Relaxed structures from a DFT study of the gas-phase protolysis IrF6 + HCOOH → Ir(HCOO)F5 + HF

They can include metastable forms and fragments. Learned potentials proposed many of the starting structures.

A free molecule (1 C, 5 F, 1 H, 1 Ir and 2 O atoms, quartet), relaxed in ωB97X-D3(BJ):
10
pbc="F F F"
Ir 0.549 0.819 -0.222
F 1.562 0.794 -1.787
F -0.923 1.439 -1.131
F -0.516 0.784 1.376
F 1.915 0.045 0.731
F 1.189 2.533 0.081
O -1.413 -1.137 1.3
C -0.936 -1.597 0.231
H -1.288 -2.624 -0.002
O -0.139 -1.055 -0.576

A free molecule (1 C, 5 F, 1 H, 1 Ir and 2 O atoms, doublet), relaxed in ωB97X-D3(BJ):
10
pbc="F F F"
Ir 0.533 0.74 -0.296
F 0.193 -0.367 -1.744
F 0.91 2.104 -1.482
F -1.245 1.23 -0.296
F 2.296 0.238 -0.312
F 0.85 1.885 1.109
O 0.139 -0.661 0.861
C -0.96 -1.511 0.753
H -1.449 -1.433 -0.238
O -1.267 -2.223 1.645

The products' complex (1 C, 6 F, 2 H, 1 Ir and 2 O atoms, quartet), relaxed in ωB97X-D3(BJ):
12
pbc="F F F"
Ir -1.192 -0.271 0.421
F -0.652 1.548 0.762
F 0.22 -0.839 1.482
F -2.42 0.331 -0.788
F -1.682 -2.052 0.12
F -2.356 -0.18 1.85
F 1.733 1.764 0.004
O 0.121 -0.409 -1.165
C 1.343 -0.534 -1.021
H 1.854 -0.647 -0.036
O 2.179 -0.595 -1.982
H 0.852 1.884 0.354
